Relaxed structures: Fm-3m Al(111) on Cmcm Fe3Al2Si4(010)

21 cells of Al(111) on 4 of Fe3Al2Si4(010), with [32-5] along [20-1]; the film is strained by +1.2% and −0.9% in the plane and +0.1% along its normal. The learned potential PET-MAD placed the film on the substrate, for up to three pairs of terminations. DFT then relaxed up to 6 Å on each side of the interface, with the rest of the substrate held and the rest of the film rigid, and the same atoms of each slab alone.

The interface (Al158Fe48Si64), relaxed in r2SCAN+rVV10:
270
Lattice="7.2413 9.9613 0 -7.2413 9.9613 0 0 0 38.4" pbc="T T F"
Si 0.001 2.487 6.587
Si -3.62 12.448 6.587
Si 0.001 12.448 6.587
Si 3.621 12.448 6.587
Al -1.814 3.948 7.717
Al 1.807 3.948 7.717
Si -3.621 7.466 7.745
Si 0 7.466 7.745
Si 3.62 7.466 7.745
Al -5.433 10.99 7.713
Al -1.813 10.99 7.713
Al 1.808 10.99 7.713
Al 5.428 10.99 7.713
Al -1.814 13.909 7.717
Al 1.807 13.909 7.717
Si 0 17.427 7.745
Fe -0.003 2.491 8.923
Fe -3.624 12.452 8.923
Fe -0.003 12.452 8.923
Fe 3.617 12.452 8.923
Fe -1.814 6.251 8.967
Fe 1.807 6.251 8.967
Fe -5.433 8.695 8.963
Fe -1.812 8.695 8.963
Fe 1.809 8.695 8.963
Fe 5.429 8.695 8.963
Fe -1.814 16.212 8.967
Fe 1.807 16.212 8.967
Si -0.001 0.145 9.265
Si -0.003 4.836 9.266
Si -3.622 10.107 9.265
Si -0.001 10.107 9.265
Si 3.619 10.107 9.265
Si -3.624 14.797 9.266
Si -0.003 14.797 9.266
Si 3.617 14.797 9.266
Si -3.621 7.475 10.059
Si 0 7.475 10.059
Si 3.62 7.475 10.059
Si 0 17.436 10.059
Si -1.812 2.492 10.231
Si 1.808 2.492 10.231
Si -1.812 12.453 10.231
Si 1.808 12.453 10.231
Si -1.81 5.109 10.969
Si 1.81 5.109 10.969
Si -5.431 9.831 10.969
Si -1.81 9.831 10.969
Si 1.81 9.831 10.969
Si 5.431 9.831 10.969
Si -1.811 15.071 10.969
Si 1.81 15.071 10.969
Fe -0.001 1.252 11.343
Fe -0.001 3.729 11.343
Fe -3.622 11.213 11.343
Fe -0.001 11.213 11.343
Fe 3.62 11.213 11.343
Fe -3.621 13.691 11.343
Fe -0.001 13.691 11.343
Fe 3.62 13.691 11.343
Fe -5.431 7.472 11.386
Fe -1.81 7.472 11.386
Fe 1.811 7.472 11.386
Fe 5.431 7.472 11.386
Al -3.621 6.074 12.447
Al 0 6.074 12.447
Al 3.621 6.074 12.447
Al -3.621 8.868 12.447
Al 0 8.868 12.447
Al 3.621 8.868 12.447
Al 0 16.035 12.447
Al 0 18.83 12.447
Si -1.81 2.49 12.588
Si 1.81 2.49 12.588
Si -1.81 12.452 12.588
Si 1.81 12.452 12.588
Si -5.431 7.476 13.695
Si -1.806 7.472 13.694
Si 1.811 7.472 13.687
Si 5.425 7.463 13.68
Al -0.012 3.886 13.849
Al -3.616 11.056 13.842
Al -3.624 13.858 13.85
Al 0.007 1.095 13.853
Al 0.002 11.052 13.862
Al 3.613 11.053 13.851
Al -0.004 13.843 13.85
Al 3.628 13.85 13.859
Fe 3.614 6.225 14.942
Fe 3.616 8.715 14.943
Fe -5.428 12.451 14.945
Fe -1.809 12.451 14.946
Fe 5.409 12.462 14.945
Fe -3.62 6.221 14.964
Fe -0.008 6.237 14.96
Fe -3.619 8.69 14.952
Fe -0.012 8.722 14.964
Fe 1.826 12.451 14.961
Fe 0 16.199 14.953
Fe 0.019 18.672 14.954
Si 1.788 4.84 15.343
Si -5.405 10.102 15.343
Si 5.435 10.095 15.317
Si -1.812 14.804 15.346
Si 1.799 14.794 15.328
Si -1.795 4.827 15.367
Si -1.829 10.11 15.353
Si 1.811 10.101 15.356
Si 1.797 7.469 16.034
Si 5.439 7.497 16.018
Si -1.816 7.463 16.052
Si 1.812 17.411 16.057
Si -3.622 12.479 16.346
Si 0.019 2.496 16.362
Si -0.022 12.447 16.403
Si 3.623 12.424 16.509
Si -3.645 5.108 16.977
Si 3.58 5.126 16.998
Si -3.614 9.731 17.045
Si -0.026 9.836 17.019
Si 3.653 9.828 17.023
Si 0.016 15.11 17.018
Si 0.023 19.798 16.99
Si 0.006 5.182 17.075
Fe 3.625 7.476 17.314
Fe 5.487 11.206 17.312
Fe -1.777 3.745 17.421
Fe 1.772 3.758 17.397
Fe -3.625 7.453 17.415
Fe -0.009 7.477 17.381
Fe -5.324 11.181 17.389
Fe -1.904 11.198 17.406
Fe 1.805 11.194 17.388
Fe -1.807 13.718 17.39
Fe 1.75 13.71 17.371
Fe -0.005 17.429 17.403
Al -1.84 16.059 18.34
Al 1.818 8.92 18.429
Al -1.933 6.056 18.499
Al 1.886 6.216 18.544
Al -5.523 8.792 18.487
Al -1.73 8.779 18.509
Al 5.458 8.866 18.47
Al 1.867 16.02 18.559
Al 0.163 2.149 18.822
Al -3.69 12.764 18.809
Al -0.034 12.012 18.872
Al 3.485 13.272 18.951
Al 5.041 11.428 19.728
Al -2.257 10.841 20.016
Al -1.616 13.975 19.985
Al -1.268 4.05 20.123
Al 1.52 4.129 20.077
Al -4.981 10.742 20.077
Al 2.28 11.079 20.074
Al -0.087 17.1 20.121
Al -3.661 8.044 20.187
Al 1.156 14.011 20.196
Al -0.197 6.661 20.328
Al 4.287 6.483 20.605
Al -0.105 9.536 20.622
Al -3.656 5.375 20.728
Al 7.096 9.885 20.655
Al 2.038 7.957 20.805
Al 4.39 9.184 20.813
Al -3.667 12.604 21.664
Al -1.274 2.337 22.499
Al -3.652 9.62 22.623
Al 1.159 12.312 22.555
Al 1.113 18.084 22.607
Al 1.15 3.777 22.739
Al -1.331 5.204 22.691
Al -1.234 8.088 22.726
Al -5.983 11 22.716
Al -1.31 11.013 22.689
Al -1.236 13.761 22.71
Al 1.213 15.214 22.688
Al 3.561 5.157 22.819
Al -3.686 6.854 22.811
Al 3.562 10.939 22.754
Al 3.565 13.691 22.836
Al -1.21 16.571 22.761
Al 1.101 6.545 22.851
Al 3.569 7.963 22.946
Al 1.192 9.526 22.894
Al 5.958 9.494 22.953
Al 0.354 2.365 25.083
Al -2.06 3.788 25.083
Al 0.354 5.211 25.083
Al -2.06 6.634 25.083
Al 2.768 6.634 25.083
Al -4.473 8.057 25.083
Al 0.354 8.057 25.083
Al 5.182 8.057 25.083
Al -6.887 9.48 25.083
Al -2.06 9.48 25.083
Al 2.768 9.48 25.083
Al -4.473 10.903 25.083
Al 0.354 10.903 25.083
Al 5.182 10.903 25.083
Al -2.06 12.326 25.083
Al 2.768 12.326 25.083
Al -4.473 13.749 25.083
Al 0.354 13.749 25.083
Al -2.06 15.172 25.083
Al 2.768 15.172 25.083
Al 0.354 16.595 25.083
Al -0.451 0.942 27.381
Al -0.45 3.788 27.381
Al -2.864 5.211 27.381
Al 1.963 5.211 27.381
Al -0.451 6.634 27.381
Al 4.377 6.634 27.381
Al -2.864 8.057 27.381
Al 1.963 8.057 27.381
Al -5.278 9.48 27.381
Al -0.451 9.48 27.381
Al 4.377 9.48 27.381
Al -2.864 10.903 27.381
Al 1.963 10.903 27.381
Al -5.278 12.326 27.381
Al -0.451 12.326 27.381
Al 4.377 12.326 27.381
Al -2.864 13.749 27.381
Al 1.963 13.749 27.381
Al -0.45 15.172 27.381
Al 1.963 16.595 27.381
Al -0.451 18.018 27.381
Al -1.237 2.361 29.675
Al 1.177 3.784 29.675
Al -1.237 5.207 29.675
Al 3.591 5.207 29.675
Al -3.65 6.63 29.675
Al 1.177 6.63 29.675
Al -1.237 8.053 29.675
Al 3.591 8.053 29.675
Al -3.65 9.476 29.675
Al 1.177 9.476 29.675
Al 6.005 9.476 29.675
Al -6.064 10.899 29.675
Al -1.237 10.899 29.675
Al 3.591 10.899 29.675
Al -3.65 12.322 29.675
Al 1.177 12.322 29.675
Al -1.237 13.745 29.675
Al 3.591 13.745 29.675
Al 1.177 15.168 29.675
Al -1.237 16.591 29.675
Al 1.177 18.014 29.675
Al 0.383 2.355 31.992
Al -2.031 3.778 31.992
Al 0.383 5.201 31.992
Al -2.031 6.624 31.992
Al 2.797 6.624 31.992
Al -4.445 8.047 31.992
Al 0.383 8.047 31.992
Al 5.21 8.047 31.992
Al -6.858 9.47 31.992
Al -2.031 9.47 31.992
Al 2.797 9.47 31.992
Al -4.445 10.893 31.992
Al 0.383 10.893 31.992
Al 5.21 10.893 31.992
Al -2.031 12.316 31.992
Al 2.797 12.316 31.992
Al -4.445 13.739 31.992
Al 0.383 13.739 31.992
Al -2.031 15.162 31.992
Al 2.797 15.162 31.992
Al 0.383 16.585 31.992

The strained slab of Fm-3m Al(111) alone (Al126), relaxed in r2SCAN+rVV10:
126
Lattice="7.2413 9.9613 0 -7.2413 9.9613 0 0 0 25.6" pbc="T T F"
Al -0.48 0.934 7.001
Al -0.48 3.78 7.001
Al -2.893 5.203 7.001
Al 1.934 5.203 7.001
Al -0.48 6.626 7.001
Al 4.348 6.626 7.001
Al -2.893 8.049 7.001
Al 1.934 8.049 7.001
Al -5.307 9.472 7.001
Al -0.48 9.472 7.001
Al 4.348 9.472 7.001
Al -2.893 10.895 7.001
Al 1.934 10.895 7.001
Al -5.307 12.318 7.001
Al -0.48 12.318 7.001
Al 4.348 12.318 7.001
Al -2.893 13.742 7.001
Al 1.934 13.742 7.001
Al -0.48 15.164 7.001
Al 1.934 16.588 7.001
Al -0.48 18.011 7.001
Al -1.283 2.357 9.355
Al 1.131 3.78 9.355
Al -1.283 5.203 9.355
Al 3.545 5.203 9.355
Al -3.697 6.626 9.355
Al 1.131 6.626 9.355
Al -1.283 8.049 9.355
Al 3.545 8.049 9.355
Al -3.697 9.472 9.355
Al 1.131 9.472 9.355
Al 5.958 9.472 9.355
Al -6.11 10.896 9.355
Al -1.283 10.896 9.355
Al 3.545 10.896 9.355
Al -3.697 12.318 9.355
Al 1.131 12.319 9.355
Al -1.283 13.742 9.355
Al 3.545 13.742 9.355
Al 1.131 15.165 9.355
Al -1.283 16.588 9.355
Al 1.131 18.011 9.355
Al 0.343 2.356 11.651
Al -2.071 3.779 11.651
Al 0.343 5.202 11.651
Al -2.071 6.625 11.651
Al 2.756 6.625 11.651
Al -4.485 8.048 11.651
Al 0.343 8.048 11.651
Al 5.17 8.048 11.651
Al -2.071 9.471 11.651
Al 2.756 9.471 11.651
Al -4.485 10.895 11.651
Al 0.343 10.895 11.651
Al 5.17 10.895 11.651
Al -2.071 12.318 11.651
Al 2.756 12.317 11.651
Al -4.485 13.741 11.651
Al 0.343 13.741 11.651
Al -2.071 15.164 11.651
Al 2.756 15.164 11.651
Al 0.343 16.587 11.651
Al 0.343 19.433 11.651
Al -0.462 0.933 13.949
Al -0.462 3.779 13.949
Al -2.876 5.202 13.949
Al 1.952 5.202 13.949
Al -0.462 6.625 13.949
Al 4.366 6.625 13.949
Al -2.876 8.048 13.949
Al 1.952 8.048 13.949
Al -5.29 9.471 13.949
Al -0.462 9.471 13.949
Al 4.366 9.471 13.949
Al -2.876 10.895 13.949
Al 1.952 10.894 13.949
Al -5.29 12.318 13.949
Al -0.462 12.318 13.949
Al 4.366 12.317 13.949
Al -2.876 13.741 13.949
Al 1.952 13.741 13.949
Al -0.462 15.164 13.949
Al 1.952 16.587 13.949
Al -0.462 18.01 13.949
Al -1.248 2.352 16.243
Al 1.166 3.775 16.243
Al -1.248 5.198 16.243
Al 3.58 5.198 16.243
Al -3.662 6.621 16.243
Al 1.166 6.621 16.243
Al -1.248 8.044 16.243
Al 3.58 8.044 16.243
Al -3.662 9.467 16.243
Al 1.166 9.467 16.243
Al 5.993 9.467 16.243
Al -6.075 10.89 16.243
Al -1.248 10.89 16.243
Al 3.58 10.89 16.243
Al -3.662 12.313 16.243
Al 1.166 12.313 16.243
Al -1.248 13.736 16.243
Al 3.58 13.736 16.243
Al 1.166 15.159 16.243
Al -1.248 16.582 16.243
Al 1.166 18.006 16.243
Al 0.371 2.346 18.56
Al -2.042 3.769 18.56
Al 0.371 5.192 18.56
Al -2.042 6.615 18.56
Al 2.785 6.615 18.56
Al -4.456 8.038 18.56
Al 0.372 8.038 18.56
Al 5.199 8.038 18.56
Al -6.87 9.461 18.56
Al -2.042 9.461 18.56
Al 2.785 9.461 18.56
Al -4.456 10.884 18.56
Al 0.372 10.884 18.56
Al 5.199 10.884 18.56
Al -2.042 12.307 18.56
Al 2.785 12.307 18.56
Al -4.456 13.73 18.56
Al 0.371 13.73 18.56
Al -2.042 15.153 18.56
Al 2.785 15.153 18.56
Al 0.371 16.576 18.56

The interface (Al158Fe48Si64), relaxed in r2SCAN+rVV10:
270
Lattice="7.2413 9.9613 0 -7.2413 9.9613 0 0 0 38.4" pbc="T T F"
Si -3.621 7.465 6.936
Si 0 7.465 6.936
Si 3.62 7.465 6.936
Si 0 17.427 6.936
Al -1.815 3.851 7.083
Al 1.805 3.851 7.083
Al -5.433 11.094 7.083
Al -1.812 11.093 7.083
Al 1.809 11.094 7.083
Al 5.429 11.094 7.083
Al -1.815 13.813 7.083
Al 1.805 13.813 7.083
Fe 0.001 2.492 8.122
Fe -3.62 12.454 8.122
Fe 0.001 12.454 8.122
Fe 3.621 12.454 8.122
Fe -1.815 6.24 8.159
Fe 1.806 6.24 8.159
Fe -5.434 8.706 8.154
Fe -1.813 8.706 8.154
Fe 1.807 8.706 8.154
Fe 5.428 8.706 8.154
Fe -1.815 16.202 8.159
Fe 1.806 16.202 8.159
Si -0.001 0.136 8.451
Si -0.002 4.848 8.451
Si -3.622 10.097 8.451
Si -0.001 10.097 8.451
Si 3.62 10.097 8.451
Si -3.623 14.809 8.451
Si -0.002 14.809 8.451
Si 3.619 14.809 8.451
Si -3.621 7.475 9.255
Si 0 7.475 9.255
Si 3.62 7.475 9.255
Si -0.001 17.436 9.255
Si -1.81 2.491 9.481
Si 1.81 2.491 9.481
Si -1.81 12.453 9.481
Si 1.81 12.453 9.481
Si -1.811 5.12 10.171
Si 1.809 5.12 10.171
Si -5.432 9.823 10.17
Si -1.811 9.823 10.17
Si 1.809 9.823 10.17
Si 5.43 9.823 10.17
Si -1.811 15.081 10.171
Si 1.809 15.081 10.171
Fe -0.001 1.246 10.54
Fe -0.001 3.737 10.541
Fe -3.622 11.207 10.54
Fe -0.001 11.207 10.54
Fe 3.62 11.207 10.54
Fe -3.621 13.699 10.541
Fe -0.001 13.699 10.541
Fe 3.62 13.699 10.541
Fe -5.431 7.473 10.585
Fe -1.81 7.473 10.585
Fe 1.811 7.473 10.585
Fe 5.431 7.473 10.585
Al -3.621 6.062 11.661
Al 0 6.062 11.661
Al 3.62 6.062 11.661
Al -3.622 8.885 11.663
Al -0.001 8.885 11.663
Al 3.62 8.885 11.663
Al 0 16.023 11.661
Al -0.001 18.846 11.663
Si -1.812 2.492 11.808
Si 1.809 2.492 11.808
Si -1.812 12.453 11.808
Si 1.809 12.453 11.808
Si -5.432 7.472 12.93
Si -1.805 7.472 12.905
Si 1.81 7.472 12.893
Si 5.424 7.472 12.9
Al -0.002 3.891 13.049
Al -0.003 11.055 13.049
Al 3.619 11.053 13.048
Al -3.623 13.853 13.048
Al 0.006 1.088 13.067
Al -3.629 11.048 13.069
Al 0.006 13.858 13.067
Al 3.613 13.859 13.068
Fe -1.813 2.493 14.129
Fe -5.431 12.444 14.128
Fe -1.814 12.451 14.128
Fe 1.81 12.462 14.128
Fe -3.631 6.234 14.202
Fe 0.003 6.229 14.158
Fe 3.612 6.226 14.154
Fe -3.632 8.711 14.202
Fe 0.003 8.716 14.158
Fe 3.612 8.719 14.154
Fe 0.008 16.194 14.199
Fe 0.008 18.674 14.199
Si -1.804 4.855 14.547
Si -1.804 10.089 14.547
Si 5.423 10.092 14.546
Si -1.818 14.813 14.546
Si 1.805 4.82 14.558
Si -5.433 10.122 14.609
Si 1.805 10.124 14.558
Si 1.808 14.784 14.609
Si 1.804 7.472 15.25
Si -1.809 7.472 15.263
Si 5.426 7.472 15.25
Si 1.807 17.433 15.326
Si 0.015 2.518 15.497
Si 0.015 12.427 15.496
Si 3.6 12.422 15.504
Si -3.641 12.484 15.505
Si 3.582 5.145 16.236
Si 0.034 5.156 16.249
Si 0.034 9.788 16.249
Si 3.582 9.799 16.236
Si -3.595 5.115 16.275
Si -3.595 9.829 16.275
Si -0.032 15.077 16.275
Si -0.033 19.79 16.275
Fe -1.757 3.725 16.53
Fe 3.619 7.472 16.536
Fe -1.757 11.219 16.53
Fe 5.38 11.225 16.533
Fe -1.861 13.68 16.534
Fe 1.8 3.744 16.611
Fe -0.001 7.472 16.56
Fe 1.799 11.201 16.611
Fe -3.582 7.472 16.679
Fe -5.431 11.237 16.689
Fe 1.81 13.668 16.688
Fe -0.051 17.433 16.664
Al -1.749 6.022 17.741
Al -5.437 8.877 17.73
Al -1.749 8.922 17.741
Al 5.342 8.919 17.732
Al -1.899 15.987 17.733
Al 1.804 16.028 17.729
Al 1.831 6.12 17.77
Al 1.831 8.824 17.771
Si -3.433 12.151 17.848
Si 3.808 12.751 17.847
Si -0.178 2.212 17.851
Si -0.176 12.727 17.851
Al -0.211 17.433 19.248
Al -3.442 7.471 19.296
Al -5.437 11.522 19.304
Al 1.804 13.38 19.305
Al 1.741 4.486 19.875
Al 1.741 10.455 19.878
Al -3.025 4.68 20.035
Al -3.025 10.261 20.037
Al 6.517 10.274 20.01
Al -0.725 14.627 20.008
Al -0.653 3.213 20.112
Al -0.614 6.067 20.149
Al 4.121 6.054 20.115
Al -0.614 8.873 20.149
Al 4.122 8.886 20.114
Al -0.654 11.728 20.112
Al 4.13 11.764 20.125
Al -3.112 13.138 20.125
Al 1.742 7.47 20.17
Al -5.491 8.967 20.324
Al 1.751 15.935 20.324
Al -3.918 11.716 22.348
Al 3.323 13.185 22.348
Al 0.941 3.185 22.351
Al -1.482 4.631 22.408
Al 3.329 4.608 22.386
Al 0.973 6.015 22.418
Al -3.842 6.077 22.421
Al -1.481 7.47 22.402
Al 3.371 7.47 22.419
Al -3.842 8.863 22.421
Al 0.973 8.925 22.418
Al 5.771 8.892 22.361
Al -1.482 10.309 22.409
Al 3.329 10.331 22.386
Al -6.328 10.375 22.414
Al 5.768 11.744 22.401
Al 0.941 11.755 22.352
Al -1.474 13.158 22.401
Al 0.913 14.526 22.413
Al -1.47 16.009 22.361
Al 0.892 17.431 22.441
Al 0.144 1.778 24.699
Al -2.269 3.201 24.699
Al 0.144 4.624 24.699
Al -2.269 6.047 24.699
Al 2.558 6.047 24.699
Al -4.683 7.47 24.699
Al 0.144 7.47 24.699
Al 4.972 7.47 24.699
Al -2.269 8.893 24.699
Al 2.558 8.893 24.699
Al -4.683 10.316 24.699
Al 0.144 10.316 24.699
Al 4.972 10.316 24.699
Al -2.269 11.739 24.699
Al 2.558 11.739 24.699
Al -4.683 13.162 24.699
Al 0.144 13.162 24.699
Al -2.269 14.585 24.699
Al 2.558 14.585 24.699
Al 0.144 16.008 24.699
Al 0.144 18.854 24.699
Al -0.66 3.201 26.997
Al -3.074 4.624 26.997
Al 1.754 4.624 26.997
Al -0.66 6.047 26.997
Al 4.167 6.047 26.997
Al -3.074 7.47 26.997
Al 1.754 7.47 26.997
Al -5.488 8.893 26.997
Al -0.66 8.893 26.997
Al 4.167 8.893 26.997
Al -3.074 10.316 26.997
Al 1.754 10.316 26.997
Al 6.581 10.316 26.997
Al -5.488 11.739 26.997
Al -0.66 11.739 26.997
Al 4.167 11.739 26.997
Al -3.074 13.162 26.997
Al 1.754 13.162 26.997
Al -0.66 14.585 26.997
Al 1.754 16.008 26.997
Al -0.66 17.431 26.997
Al 0.968 3.197 29.292
Al -1.446 4.62 29.292
Al -3.86 6.043 29.292
Al 0.968 6.043 29.292
Al -1.446 7.466 29.292
Al 3.381 7.466 29.292
Al -3.86 8.889 29.292
Al 0.968 8.889 29.292
Al 5.795 8.889 29.292
Al -6.274 10.312 29.292
Al -1.446 10.312 29.292
Al 3.381 10.312 29.292
Al -3.86 11.735 29.292
Al 0.968 11.735 29.292
Al 5.795 11.735 29.292
Al -1.446 13.158 29.292
Al 3.381 13.158 29.292
Al -3.86 14.581 29.292
Al 0.968 14.581 29.292
Al -1.446 16.004 29.292
Al 0.968 17.427 29.292
Al 0.173 1.767 31.608
Al -2.24 3.19 31.608
Al 0.173 4.614 31.608
Al -2.24 6.036 31.608
Al 2.587 6.037 31.608
Al -4.654 7.46 31.608
Al 0.173 7.46 31.608
Al 5.001 7.46 31.608
Al -2.241 8.883 31.608
Al 2.587 8.883 31.608
Al -4.654 10.306 31.608
Al 0.173 10.306 31.608
Al 5.001 10.306 31.608
Al -2.24 11.729 31.608
Al 2.587 11.729 31.608
Al -4.654 13.152 31.608
Al 0.173 13.152 31.608
Al -2.24 14.575 31.608
Al 2.587 14.575 31.608
Al 0.173 15.998 31.608
Al 0.173 18.844 31.608

The interface (Al158Fe48Si64), relaxed in r2SCAN+rVV10:
270
Lattice="7.2413 9.9613 0 -7.2413 9.9613 0 0 0 38.4" pbc="T T F"
Al -1.817 3.837 6.837
Al 1.803 3.837 6.837
Al -5.435 11.107 6.835
Al -1.814 11.107 6.835
Al 1.806 11.107 6.835
Al 5.427 11.107 6.835
Al -1.817 13.798 6.837
Al 1.803 13.798 6.837
Fe -0.001 2.492 7.87
Fe -1.814 6.177 7.889
Fe 1.807 6.177 7.889
Fe -5.433 8.77 7.883
Fe -1.812 8.77 7.883
Fe 1.808 8.769 7.883
Fe 5.429 8.77 7.883
Fe -3.622 12.453 7.87
Fe -0.001 12.453 7.87
Fe 3.62 12.453 7.87
Fe -1.813 16.138 7.889
Fe 1.807 16.138 7.889
Si -0.001 0.133 8.18
Si -0.003 4.85 8.182
Si -3.622 10.094 8.18
Si -0.001 10.094 8.18
Si 3.62 10.094 8.18
Si -3.624 14.811 8.182
Si -0.003 14.811 8.182
Si 3.618 14.811 8.182
Si -3.621 7.472 8.655
Si -0.001 7.472 8.655
Si 3.62 7.472 8.655
Si -0.001 17.433 8.655
Si -1.811 2.491 9.216
Si 1.81 2.491 9.216
Si -1.811 12.452 9.216
Si 1.81 12.452 9.216
Si -1.811 5.134 9.883
Si 1.81 5.134 9.883
Si -5.432 9.807 9.88
Si -1.811 9.807 9.88
Si 1.809 9.807 9.88
Si 5.43 9.807 9.88
Si -1.811 15.095 9.883
Si 1.81 15.095 9.883
Fe -0.002 1.243 10.269
Fe -0.001 3.739 10.27
Fe -5.431 7.474 10.287
Fe -1.811 7.474 10.287
Fe 1.81 7.474 10.287
Fe 5.431 7.474 10.287
Fe -3.623 11.205 10.269
Fe -0.002 11.205 10.269
Fe 3.619 11.205 10.269
Fe -3.622 13.7 10.27
Fe -0.001 13.7 10.27
Fe 3.62 13.7 10.27
Al -3.621 6.086 11.348
Al 0 6.086 11.348
Al 3.62 6.086 11.348
Al -3.621 8.861 11.349
Al -0.001 8.861 11.349
Al 3.62 8.861 11.349
Al 0 16.048 11.348
Al -0.001 18.822 11.349
Si -1.812 2.491 11.532
Si 1.808 2.491 11.532
Si -1.812 12.452 11.532
Si 1.808 12.452 11.532
Si -5.431 7.471 12.601
Si -1.81 7.471 12.601
Si 1.81 7.471 12.601
Si 5.431 7.471 12.601
Al 0.01 1.081 12.754
Al 0.002 3.899 12.753
Al -3.624 11.038 12.753
Al -0.004 11.043 12.764
Al 3.607 11.038 12.752
Al -3.625 13.868 12.752
Al 0.005 13.864 12.761
Al 3.606 13.87 12.753
Fe -1.839 12.454 13.846
Fe 5.417 12.454 13.818
Fe -3.631 6.242 13.895
Fe 0.003 6.246 13.893
Fe 3.615 6.239 13.886
Fe -3.618 8.701 13.9
Fe -0.003 8.709 13.908
Fe 3.605 8.705 13.886
Fe -5.406 12.452 13.853
Fe 1.811 12.455 13.862
Fe 0.003 16.196 13.902
Fe 0.005 18.658 13.886
Si -1.816 4.855 14.228
Si 5.427 10.088 14.22
Si -1.811 14.808 14.243
Si 1.807 4.837 14.266
Si -5.42 10.096 14.271
Si -1.823 10.105 14.259
Si 1.803 10.111 14.288
Si 1.806 14.796 14.296
Si -1.801 7.472 14.979
Si 1.795 7.471 14.997
Si 5.427 7.474 14.969
Si 1.804 17.435 14.999
Si 0.01 2.482 15.157
Si -0.004 12.457 15.184
Si 3.604 12.458 15.204
Si -3.637 12.439 15.268
Si -3.593 5.114 15.943
Si -0.02 5.101 15.921
Si 3.633 5.104 15.907
Si -0.046 9.844 15.944
Si 3.646 9.842 15.926
Si -0.013 19.795 15.911
Si -3.601 9.818 15.965
Si -0.04 15.074 15.956
Fe -1.815 3.709 16.214
Fe 5.44 11.232 16.205
Fe 1.798 3.725 16.341
Fe 3.639 7.479 16.333
Fe -5.437 11.204 16.319
Fe -1.822 11.235 16.28
Fe -1.816 13.68 16.265
Fe -3.587 7.468 16.356
Fe -0.034 7.46 16.406
Fe 1.808 11.215 16.367
Fe 1.81 13.702 16.38
Fe -0.051 17.434 16.374
Al 1.839 6.032 17.379
Al -5.464 8.867 17.409
Al 1.763 8.923 17.364
Al 1.794 16.029 17.371
Si -0.158 2.563 17.529
Al 5.474 9.113 17.546
Al -1.764 5.859 17.559
Al -1.772 9.043 17.619
Si -0.085 12.443 17.551
Si 3.787 12.4 17.565
Al -1.887 15.861 17.562
Si -3.449 12.529 17.676
Si -3.596 7.414 18.602
Si 3.589 7.678 18.569
Si 0.127 7.39 18.748
Si -0.093 17.324 18.68
Al -5.422 11.101 18.789
Al 1.788 3.766 18.864
Al 1.841 11.128 18.935
Al 1.867 13.851 18.933
Al -2.843 14.092 19.938
Al -0.424 2.045 19.984
Al -0.467 4.896 19.969
Al 4.503 9.878 20.045
Al -2.874 11.386 20.016
Al -3.148 5.231 20.05
Al 2.181 6.004 20.113
Al -0.524 9.88 20.098
Al -0.333 12.542 20.051
Al 4.047 12.548 20.081
Al -0.254 15.13 20.117
Al 0.089 19.327 20.112
Al 1.915 8.717 20.157
Al -4.352 9.175 20.208
Al 1.828 16.682 20.178
Al -1.781 7.518 20.29
Al -2.287 16.762 20.293
Al 1.205 4.274 22.272
Al -6.029 11.403 22.28
Al -3.645 12.81 22.331
Al -1.193 2.882 22.409
Al 3.65 5.647 22.435
Al -1.223 5.71 22.414
Al -3.608 7.092 22.384
Al 1.239 7.124 22.414
Al -5.948 8.542 22.412
Al 3.687 8.5 22.378
Al 1.226 10.001 22.428
Al 6.063 9.969 22.42
Al 3.621 11.325 22.422
Al -1.184 11.392 22.422
Al 1.23 12.774 22.351
Al -1.222 14.174 22.441
Al -1.148 8.602 22.517
Al -3.553 10.038 22.511
Al 3.607 14.131 22.466
Al 1.232 15.545 22.472
Al -1.079 17.076 22.519
Al 0.437 2.834 24.724
Al -1.976 4.258 24.724
Al 2.851 4.258 24.724
Al 0.437 5.681 24.724
Al -1.976 7.104 24.724
Al 2.851 7.104 24.724
Al -4.39 8.527 24.724
Al 0.437 8.527 24.724
Al 5.265 8.527 24.724
Al -6.804 9.95 24.724
Al -1.976 9.95 24.724
Al 2.851 9.95 24.724
Al -4.39 11.373 24.724
Al 0.437 11.373 24.724
Al 5.265 11.373 24.724
Al -1.976 12.796 24.724
Al 2.851 12.796 24.724
Al 0.437 14.219 24.724
Al -1.976 15.642 24.724
Al 2.851 15.642 24.724
Al 0.437 17.065 24.724
Al -0.367 1.411 27.022
Al 2.047 2.835 27.022
Al -0.367 4.258 27.022
Al -2.781 5.681 27.022
Al 2.046 5.681 27.022
Al -0.367 7.104 27.022
Al 4.46 7.104 27.022
Al -2.781 8.527 27.022
Al 2.046 8.527 27.022
Al -5.195 9.95 27.022
Al -0.367 9.95 27.022
Al 4.46 9.95 27.022
Al -2.781 11.373 27.022
Al 2.047 11.373 27.022
Al -0.367 12.796 27.022
Al 4.46 12.796 27.022
Al -2.781 14.219 27.022
Al 2.046 14.219 27.022
Al -0.367 15.642 27.022
Al 2.047 17.065 27.022
Al -0.367 18.488 27.022
Al -1.153 2.83 29.316
Al 1.26 4.253 29.316
Al -1.153 5.676 29.316
Al 3.674 5.676 29.316
Al -3.567 7.1 29.316
Al 1.261 7.1 29.316
Al -5.981 8.523 29.316
Al -1.153 8.523 29.316
Al 3.674 8.523 29.316
Al -3.567 9.946 29.316
Al 1.261 9.946 29.316
Al 6.088 9.946 29.316
Al -5.981 11.369 29.316
Al -1.153 11.369 29.316
Al 3.674 11.369 29.316
Al -3.567 12.792 29.316
Al 1.261 12.792 29.316
Al -1.153 14.215 29.316
Al 3.674 14.215 29.316
Al 1.26 15.638 29.316
Al -1.153 17.061 29.316
Al 0.466 2.824 31.633
Al -1.948 4.247 31.633
Al 2.88 4.247 31.633
Al 0.466 5.67 31.633
Al -1.948 7.093 31.633
Al 2.88 7.093 31.633
Al -4.361 8.516 31.633
Al 0.466 8.516 31.633
Al 5.294 8.516 31.633
Al -6.775 9.939 31.633
Al -1.948 9.939 31.633
Al 2.88 9.939 31.633
Al -4.361 11.363 31.633
Al 0.466 11.363 31.633
Al 5.294 11.362 31.633
Al -1.948 12.785 31.633
Al 2.88 12.785 31.633
Al 0.466 14.209 31.633
Al -1.948 15.632 31.633
Al 2.88 15.632 31.633
Al 0.466 17.055 31.633
